Relaxed surfaces of ReTcB4 (Pmmn)

Miller indices refer to the conventional cell with roughly a = 2.9 Å, b = 7.5 Å, c = 5.0 Å. A slab's termination, or an adsorbate's site, needn't be the most stable one. Unless it was free, the lattice is the bulk crystal's, which may come from another functional.

A (001) slab (24 B, 6 Re and 6 Tc atoms), relaxed in r2SCAN with the first 12 atoms held:
36
Lattice="2.8946 0 0 0 7.4465 0 0 0 27.9196" pbc="T T F"
Re 2.171 1.862 12.281
B 2.171 4.083 12.29
B 2.171 7.087 12.29
B 0.724 0.36 13.126
B 0.724 3.364 13.126
Re 0.724 5.585 13.134
Tc 0.724 1.862 14.806
B 0.724 4.078 14.798
B 0.724 7.091 14.798
B 2.171 0.355 15.638
B 2.171 3.368 15.638
Tc 2.171 5.585 15.63
Re 2.171 1.862 7.399
B 2.171 4.063 7.422
B 2.171 7.107 7.422
B 0.724 0.359 8.017
B 0.724 3.364 8.017
Re 0.724 5.585 8.12
Tc 0.724 1.862 9.78
B 0.724 4.067 9.774
B 0.724 7.102 9.774
B 2.171 0.355 10.615
B 2.171 3.369 10.615
Tc 2.171 5.585 10.584
Re 2.171 1.862 17.328
B 2.171 4.085 17.313
B 2.171 7.085 17.313
B 0.724 0.346 18.149
B 0.724 3.377 18.149
Re 0.724 5.585 18.159
Tc 0.724 1.862 19.808
B 0.724 4.081 19.898
B 0.724 7.089 19.898
B 2.171 0.346 20.471
B 2.171 3.377 20.471
Tc 2.171 5.585 20.512

A (101) slab (40 B, 10 Re and 10 Tc atoms), relaxed in r2SCAN:
60
Lattice="5.796 0 0 0 7.4465 0 0 0 25.3935" pbc="T T F"
Re 1.456 1.862 7.415
Tc 4.344 1.862 7.402
B 1.446 4.065 7.431
B 4.353 4.068 7.447
B 1.446 7.105 7.431
B 4.353 7.102 7.447
B 0.002 0.364 8.027
B 2.899 0.354 8.012
B 0.002 3.359 8.027
B 2.899 3.369 8.012
Tc 2.905 5.585 8.117
Re 5.793 5.585 8.112
Re 0.012 1.862 9.774
Tc 2.893 1.862 9.771
B 0.002 4.071 9.773
B 2.902 4.064 9.769
B 0.002 7.099 9.773
B 2.902 7.106 9.769
B 1.453 0.358 10.61
B 4.35 0.363 10.61
B 1.453 3.366 10.61
B 4.35 3.36 10.61
Tc 1.46 5.585 10.592
Re 4.343 5.585 10.58
Tc 1.448 1.862 12.292
Re 4.358 1.862 12.297
B 1.455 4.081 12.277
B 4.351 4.086 12.275
B 1.455 7.089 12.277
B 4.351 7.084 12.275
B 0.004 0.358 13.116
B 2.904 0.363 13.119
B 0.004 3.366 13.116
B 2.904 3.361 13.119
Tc 0.011 5.585 13.101
Re 2.897 5.585 13.097
Tc -0.001 1.862 14.802
Re 2.912 1.862 14.813
B 0.006 4.081 14.783
B 2.905 4.086 14.783
B 0.006 7.089 14.783
B 2.905 7.083 14.783
B 1.457 0.347 15.62
B 4.353 0.34 15.625
B 1.457 3.376 15.62
B 4.353 3.383 15.625
Re 1.448 5.585 15.619
Tc 4.362 5.585 15.623
Re 1.462 1.862 17.282
Tc 4.35 1.862 17.277
B 1.457 4.087 17.366
B 4.356 4.077 17.382
B 1.457 7.083 17.366
B 4.356 7.092 17.382
B 2.902 0.344 17.947
B 2.902 3.379 17.947
B 0.013 0.342 17.962
B 0.013 3.382 17.962
Re 0.003 5.585 17.979
Tc 2.911 5.585 17.992

A (111) slab (40 B, 10 Re and 10 Tc atoms), relaxed in r2SCAN with the first 22 atoms held:
60
Lattice="5.796 0 0 1.4456 7.8574 0 0 0 26.4026" pbc="T T F"
B 2.896 0.604 11.052
B 5.795 0.608 11.054
B 1.446 4.403 11.45
B 4.346 4.398 11.449
B 2.896 3.459 12.013
B 5.795 3.454 12.013
B 1.446 7.25 12.408
B 4.346 7.254 12.411
Tc 2.902 5.559 12.725
Re 5.788 5.561 12.718
Tc 2.894 1.499 13.115
Re 5.804 1.496 13.121
B 2.896 7.661 13.428
B 5.795 7.665 13.431
B 2.9 3.598 13.826
B 5.797 3.603 13.826
B 1.45 2.659 14.39
B 4.35 2.654 14.389
B 5.797 6.45 14.785
B 2.9 6.453 14.787
Tc 1.457 4.758 15.101
Re 4.343 4.76 15.094
B 2.88 0.895 7.759
B 5.801 0.892 7.754
Re 2.906 7.182 8.065
Tc 5.773 7.169 8.062
B 4.33 5.356 8.16
Tc 5.77 3.046 8.446
B 4.348 1.415 8.491
Re 2.909 3.027 8.464
B 1.436 1.433 8.557
B 2.852 5.185 9.073
B 5.817 5.183 9.071
B 1.437 4.262 9.578
B 4.344 4.234 9.667
B 1.447 0.194 10.016
B 4.349 0.197 10.01
Re 1.435 6.359 10.332
Tc 4.353 6.36 10.372
Re 1.453 2.303 10.717
Tc 4.34 2.303 10.718
Tc 1.447 0.691 15.492
Re 4.345 0.699 15.522
B 1.448 6.852 15.801
B 4.341 6.86 15.808
B 1.449 2.813 16.183
B 4.339 2.818 16.219
B 2.913 1.879 16.781
B 5.754 1.865 16.755
B 1.436 5.645 17.235
B 4.366 5.659 17.244
Re 2.899 4.015 17.4
Tc 5.823 3.971 17.452
Tc 1.462 7.788 17.815
Re 4.317 7.804 17.855
B 2.899 6.122 18.002
B 5.794 6.228 17.998
B 6.155 2.053 18.439
B 2.251 2.305 18.482
B 1.437 0.976 19.029

A (100) slab (32 B, 8 Re and 8 Tc atoms), relaxed in r2SCAN:
48
Lattice="5.0214 0 0 0 7.4465 0 0 0 24.6511" pbc="T T F"
B 4.56 0.318 7.356
Tc 3.035 1.862 7.403
B 4.56 3.405 7.356
B 3 4.038 7.367
Re 4.498 5.585 7.424
B 3 7.132 7.367
B 2.074 0.365 8.687
Re 0.426 1.862 8.686
B 2.074 3.358 8.687
B 0.447 4.084 8.7
Tc 2.101 5.585 8.684
B 0.447 7.085 8.7
B 4.604 0.352 10.156
Tc 2.919 1.862 10.164
B 4.604 3.371 10.156
B 2.932 4.069 10.155
Re 4.603 5.585 10.162
B 2.932 7.101 10.155
B 2.091 0.357 11.602
Re 0.43 1.862 11.591
B 2.091 3.366 11.602
B 0.419 4.087 11.605
Tc 2.095 5.585 11.593
B 0.419 7.083 11.605
B 4.602 0.364 13.046
B 4.602 3.359 13.046
B 2.931 4.081 13.049
B 2.931 7.089 13.049
Tc 2.926 1.862 13.058
Re 4.592 5.585 13.06
B 2.089 0.345 14.496
Re 0.418 1.862 14.489
B 2.089 3.378 14.496
B 0.417 4.075 14.495
Tc 2.103 5.585 14.487
B 0.417 7.095 14.495
B 4.574 0.361 15.952
Tc 2.921 1.862 15.967
B 4.574 3.362 15.952
B 2.947 4.089 15.964
Re 4.596 5.585 15.965
B 2.947 7.081 15.964
Re 0.524 1.862 17.227
Tc 1.986 5.585 17.248
B 2.021 0.315 17.284
B 2.021 3.409 17.284
B 0.461 4.041 17.295
B 0.461 7.128 17.295
